Relaxed point defects in TiTa2N3 (P-62m)

Each is one defect in a periodic cell, named by the atoms that it adds and removes. Nearby atoms may have rearranged, and its site needn't be the most stable one. Unless it was free, the lattice is the bulk crystal's, which may come from another functional.

Cu in place of one Ti atom (CuN36Ta24Ti11), relaxed in PBEsol:
72
Lattice="-2.5152 4.3565 -8.4369 2.5152 -4.3565 -8.4369 -5.0305 -8.713 0" pbc="T T T"
Cu -5.027 -8.711 -16.783
N -3.36 -5.822 -15.481
N -0.883 -1.535 -15.436
Ti -5.027 -8.712 -14.099
Ta -5.026 -5.801 -14.059
Ti -2.515 -4.359 -14.059
N -3.359 -8.711 -12.666
N -5.861 -7.267 -12.671
N -3.347 -5.801 -12.651
N -0.84 -4.354 -12.661
N -3.347 -2.908 -12.656
N -0.83 -1.442 -12.666
Ti -5.029 -8.707 -11.264
Ta -5.021 -5.813 -11.252
Ti -2.505 -4.354 -11.252
Ta -5.022 -2.898 -11.252
Ta -0.002 -2.898 -11.252
Ta -2.51 1.446 -11.252
Ta -2.513 -7.26 -11.248
Ta -2.511 -1.449 -11.248
N -3.406 -11.519 -9.883
N -5.753 -4.355 -9.883
N -3.354 -8.709 -9.842
N -0.836 -7.261 -9.841
N -5.873 -7.246 -9.832
N -3.347 -5.805 -9.842
N -0.82 -4.354 -9.831
N -3.347 -2.902 -9.841
N -0.835 -1.446 -9.842
N -3.353 0 -9.842
Ta -2.541 -10.158 -8.439
Ti -5.033 -8.701 -8.436
Ta -2.512 -7.259 -8.437
Ta -5.009 -5.785 -8.439
Ta 0.013 -5.834 -8.439
Ti -2.5 -4.355 -8.437
Ta -5.009 -2.924 -8.439
Ta 0.013 -2.875 -8.439
Ta -2.511 -1.45 -8.437
Ti -5.033 -0.008 -8.437
Ta -2.54 1.45 -8.439
N -3.398 -11.532 -7
N -3.353 -8.711 -7.032
N -0.834 -7.259 -7.034
N -5.874 -7.245 -7.043
N -3.35 -5.805 -7.033
N -5.768 -4.355 -7
N -0.817 -4.354 -7.045
N -3.35 -2.903 -7.034
N -0.833 -1.447 -7.032
N -3.352 0.003 -7.034
Ti -5.029 -8.707 -5.604
Ta -2.514 -7.26 -5.626
Ta -5.023 -5.814 -5.622
Ta -0.002 -5.807 -5.623
Ti -2.506 -4.354 -5.623
Ta -5.024 -2.898 -5.623
Ta -0.002 -2.9 -5.622
Ta -2.51 -1.449 -5.626
Ta -2.507 1.447 -5.622
N -3.359 -8.712 -4.204
N -5.861 -7.267 -4.2
N -3.348 -5.802 -4.224
N -0.841 -4.354 -4.215
N -3.347 -2.908 -4.22
N -0.83 -1.442 -4.204
Ta -5.028 -5.8 -2.815
Ti -2.515 -4.359 -2.815
Ta -2.518 -1.453 -2.815
Ti -5.027 -8.712 -2.736
N -3.358 -5.82 -1.394
N -0.891 -1.547 -1.446

Cu in place of one Ta atom (CuN36Ta23Ti12), relaxed in PBEsol:
72
Lattice="-2.5152 4.3565 -8.4369 2.5152 -4.3565 -8.4369 -5.0305 -8.713 0" pbc="T T T"
N -0.839 -1.453 -15.471
N -3.246 -5.797 -15.431
Ti -2.513 -4.355 -14.067
Ta -2.519 -1.461 -14.063
Ti 0.002 -0.005 -14.062
N -5.859 -7.25 -12.68
N -3.37 -5.807 -12.681
N -0.841 -4.362 -12.656
N -3.351 -2.906 -12.652
N -0.836 -1.448 -12.659
N -3.35 -8.723 -12.627
Ta -2.528 -7.256 -11.251
Ta -5.036 -5.801 -11.273
Ta -5.025 -2.902 -11.25
Ta -2.511 1.453 -11.25
Ta -2.516 -10.165 -11.157
Ti -2.517 -4.357 -11.25
Ta 0.003 -2.914 -11.248
Ta -2.505 -1.452 -11.248
Ti -0.002 0.004 -11.249
N -3.418 -8.625 -9.881
N 1.635 -3.003 -9.879
N -5.866 -7.256 -9.844
N -0.859 -7.278 -9.83
N -3.357 -5.804 -9.841
N -0.843 -4.358 -9.836
N -5.873 -4.335 -9.834
N -3.352 -2.907 -9.837
N -0.814 -1.459 -9.829
N -3.353 0 -9.839
Cu -2.513 -10.166 -8.437
Ti -5.01 -8.679 -8.437
Ta -2.566 -7.279 -8.437
Ta -5.041 -5.788 -8.437
Ta -0.012 -5.829 -8.437
Ti -2.516 -4.358 -8.437
Ti 2.479 -4.355 -8.437
Ta -5.023 -2.853 -8.437
Ta 0.042 -2.938 -8.437
Ta -2.492 -1.453 -8.437
Ti -5.013 -0.034 -8.437
Ta -2.513 1.452 -8.437
N -3.418 -8.625 -6.993
N -5.866 -7.256 -7.03
N -0.859 -7.278 -7.044
N -3.357 -5.804 -7.033
N -0.843 -4.358 -7.038
N -5.873 -4.335 -7.04
N 1.635 -3.003 -6.995
N -3.352 -2.907 -7.036
N -0.814 -1.459 -7.045
N -3.353 0 -7.035
Ta -2.516 -10.165 -5.717
Ta -2.528 -7.256 -5.623
Ta -5.036 -5.801 -5.601
Ti -2.517 -4.357 -5.624
Ta -5.025 -2.902 -5.624
Ta 0.003 -2.914 -5.626
Ta -2.505 -1.452 -5.626
Ti -0.002 0.004 -5.625
Ta -2.511 1.453 -5.624
N -3.35 -8.723 -4.247
N -5.859 -7.25 -4.194
N -3.37 -5.807 -4.193
N -0.841 -4.362 -4.217
N -3.351 -2.906 -4.222
N -0.836 -1.448 -4.215
Ti -2.513 -4.355 -2.807
Ta -2.519 -1.461 -2.811
Ti 0.002 -0.005 -2.812
N -3.246 -5.797 -1.442
N -0.839 -1.453 -1.403

Cu in place of one N atom (CuN35Ta24Ti12), relaxed in PBEsol:
72
Lattice="-2.5152 4.3565 -8.4369 2.5152 -4.3565 -8.4369 -5.0305 -8.713 0" pbc="T T T"
N -3.309 -5.781 -15.466
N -0.884 -1.437 -15.467
Ta -5.006 -5.832 -14.068
Ti -2.492 -4.346 -14.061
Ti -0.176 0.002 -13.899
N -0.827 -4.339 -12.657
N -3.339 -8.712 -12.613
N -3.336 -5.792 -12.644
N -3.341 -2.913 -12.649
N -0.857 -1.462 -12.627
N -0.856 1.467 -12.628
Ta -5.022 -5.801 -11.252
Ti -2.504 -4.351 -11.252
Ta -5.019 -2.911 -11.256
Ti -5.02 -8.716 -11.217
Ta -2.504 -7.267 -11.24
Ta -0.001 -2.901 -11.249
Ta -2.514 -1.449 -11.243
N -3.321 -5.811 -9.855
N -5.855 -4.356 -9.883
N -0.848 -4.353 -9.851
N -3.323 -2.898 -9.856
N 1.659 -2.889 -9.868
N -3.337 -8.727 -9.833
N -5.857 -7.272 -9.848
N -0.825 -7.27 -9.847
N -0.831 -1.441 -9.842
N -3.343 0.018 -9.839
Ti 2.34 -4.354 -8.598
Ta -4.954 -5.869 -8.478
Ta -4.956 -2.843 -8.479
Ta -2.491 -10.189 -8.428
Ti -5.008 -8.72 -8.431
Ta -2.493 -7.286 -8.433
Ta -0.028 -5.813 -8.436
Ti -2.511 -4.354 -8.431
Ta -0.028 -2.894 -8.435
Ta -2.496 -1.422 -8.435
Ti -5.007 0.011 -8.436
Ta -2.493 1.478 -8.43
N -3.332 -8.74 -7.03
N -5.825 -7.284 -7.03
N -0.826 -7.277 -7.03
N -3.33 -5.84 -7.03
Cu -6.119 -4.357 -7.029
N -0.86 -4.354 -7.03
N -3.332 -2.869 -7.03
N 1.63 -2.914 -7.03
N -0.828 -1.432 -7.03
N -3.334 0.032 -7.03
Ti -5.008 -8.72 -5.629
Ta -2.493 -7.286 -5.626
Ta -4.953 -5.869 -5.581
Ta -0.029 -5.813 -5.623
Ti -2.51 -4.354 -5.628
Ta -0.028 -2.894 -5.624
Ta -4.956 -2.842 -5.58
Ta -2.496 -1.422 -5.625
Ta -2.493 1.478 -5.629
N -3.337 -8.727 -4.226
N -5.857 -7.272 -4.211
N -3.32 -5.811 -4.204
N -0.848 -4.353 -4.208
N -3.323 -2.898 -4.203
N -0.831 -1.441 -4.217
Ti -5.02 -8.716 -2.842
Ta -5.022 -5.801 -2.808
Ti -2.504 -4.351 -2.807
Ta -0.001 -2.901 -2.81
Ta -2.514 -1.449 -2.816
N -3.336 -5.792 -1.415
N -0.857 -1.462 -1.432
